Relaxed structures: Ag2SiTe3

In Ag2SiTe3, a fraction x of the Te atoms was replaced by Se. Every composition used one cell of 12 atoms with 6 of these sites, and the atoms and the lattice relaxed.

Ag2SiTe3 (Cm), relaxed in r2SCAN:
{"group": "Cm", "cell": {"a": 7.762, "b": 13.088, "c": 4.35, "beta": 124.05}, "sites": [["Ag", "4b", 0.0017, 0.3389, 0.0017], ["Si", "2a", 0.0299, 0, 0.03], ["Te", "2a", 0.2878, 0.5, 0.2873], ["Te", "4b", 0.238, 0.1605, 0.2382]]}

Ag2SiTe3 (Cm), relaxed in PBEsol:
{"group": "Cm", "cell": {"a": 7.632, "b": 12.943, "c": 4.36, "beta": 124.81}, "sites": [["Ag", "4b", 0.4999, 0.1615, 0.9999], ["Si", "2a", 0.0275, 0, 0.0275], ["Te", "2a", 0.284, 0.5, 0.2837], ["Te", "4b", 0.2429, 0.1625, 0.243]]}

Ag2SiTe3 (Cm), relaxed in r2SCAN+D3(BJ):
{"group": "Cm", "cell": {"a": 7.712, "b": 13.003, "c": 4.316, "beta": 123.99}, "sites": [["Ag", "4b", 0.0022, 0.3393, 0.0021], ["Si", "2a", 0.03, 0, 0.0301], ["Te", "2a", 0.2868, 0.5, 0.2864], ["Te", "4b", 0.238, 0.161, 0.2382]]}

Ag4Si2Te5Se (Cm), relaxed in PBEsol:
{"group": "Cm", "cell": {"a": 7.539, "b": 12.856, "c": 7.535, "beta": 110.75}, "sites": [["Ag", "4b", 0.4963, 0.3364, 0.4975], ["Ag", "4b", 0.4979, 0.1494, 0.0081], ["Se", "2a", 0.3513, 0, 0.1524], ["Si", "2a", 0.0012, 0, 0.0166], ["Si", "2a", 0.4819, 0, 0.5005], ["Te", "2a", 0.3592, 0.5, 0.6394], ["Te", "4b", 0.3791, 0.1606, 0.6231], ["Te", "4b", 0.3814, 0.3361, 0.1155]]}

Ag4Si2Te5Se (Cm), relaxed in r2SCAN+D3(BJ):
{"group": "Cm", "cell": {"a": 7.632, "b": 12.914, "c": 7.608, "beta": 112.62}, "sites": [["Ag", "4b", 0.0007, 0.3534, 0.0111], ["Ag", "4b", 0.4922, 0.3363, 0.497], ["Se", "2a", 0.3507, 0, 0.1561], ["Si", "2a", 0.4784, 0, 0.503], ["Si", "2a", 0.4997, 0.5, 0.0177], ["Te", "2a", 0.3577, 0.5, 0.6391], ["Te", "4b", 0.3794, 0.159, 0.621], ["Te", "4b", 0.386, 0.3369, 0.1115]]}

Ag2SiTeSe2 (Imm2), relaxed in r2SCAN:
{"group": "Imm2", "cell": {"a": 4.117, "b": 12.299, "c": 6.337}, "sites": [["Ag", "4d", 0, 0.1663, 0.0066], ["Se", "4d", 0, 0.3434, 0.7673], ["Si", "2b", 0, 0.5, 0.9482], ["Te", "2a", 0, 0, 0.7065]]}

Ag2SiTeSe2 (started in Imm2), relaxed in PBEsol:
{"group": "Cm", "cell": {"a": 7.434, "b": 12.154, "c": 4.129, "beta": 123.73}, "sites": [["Ag", "4b", 0.4896, 0.1661, 0.9895], ["Se", "4b", 0.2376, 0.1599, 0.2376], ["Si", "2a", 0.0525, 0, 0.0526], ["Te", "2a", 0.2902, 0.5, 0.2903]]}

Ag2SiTeSe2 (Imm2), relaxed in r2SCAN+D3(BJ):
{"group": "Imm2", "cell": {"a": 4.082, "b": 12.209, "c": 6.311}, "sites": [["Ag", "4d", 0, 0.1659, 0.0063], ["Se", "4d", 0, 0.3427, 0.7672], ["Si", "2b", 0, 0.5, 0.9484], ["Te", "2a", 0, 0, 0.7071]]}

Ag4Si2TeSe5 (Cm), relaxed in PBEsol:
{"group": "Cm", "cell": {"a": 7.352, "b": 12.077, "c": 7.348, "beta": 113.69}, "sites": [["Ag", "4b", 0.0049, 0.3495, 0.0055], ["Ag", "4b", 0.4993, 0.3305, 0.4905], ["Se", "2a", 0.3471, 0, 0.1566], ["Se", "4b", 0.3816, 0.158, 0.6207], ["Se", "4b", 0.3858, 0.3382, 0.1109], ["Si", "2a", 0.469, 0, 0.5169], ["Si", "2a", 0.486, 0.5, 0.029], ["Te", "2a", 0.3576, 0.5, 0.6395]]}

Ag2SiSe3 (Cm), relaxed in r2SCAN:
{"group": "Cm", "cell": {"a": 7.41, "b": 12.077, "c": 3.882, "beta": 121.59}, "sites": [["Ag", "4b", 0.0046, 0.3476, 0.0044], ["Se", "2a", 0.3067, 0.5, 0.3069], ["Se", "4b", 0.2208, 0.158, 0.2208], ["Si", "2a", 0.0396, 0, 0.0399]]}

Ag2SiSe3 (Cm), relaxed in PBEsol:
{"group": "Cm", "cell": {"a": 7.271, "b": 11.965, "c": 3.93, "beta": 122.71}, "sites": [["Ag", "4b", 0.0012, 0.3465, 0.0014], ["Se", "2a", 0.3023, 0.5, 0.3019], ["Se", "4b", 0.2272, 0.1605, 0.2273], ["Si", "2a", 0.0381, 0, 0.0379]]}

Ag2SiSe3 (Cm), relaxed in r2SCAN+D3(BJ):
{"group": "Cm", "cell": {"a": 7.397, "b": 11.914, "c": 3.844, "beta": 121.3}, "sites": [["Ag", "4b", 0.0031, 0.3508, 0.003], ["Se", "2a", 0.3088, 0.5, 0.3089], ["Se", "4b", 0.2206, 0.1599, 0.2206], ["Si", "2a", 0.0408, 0, 0.041]]}
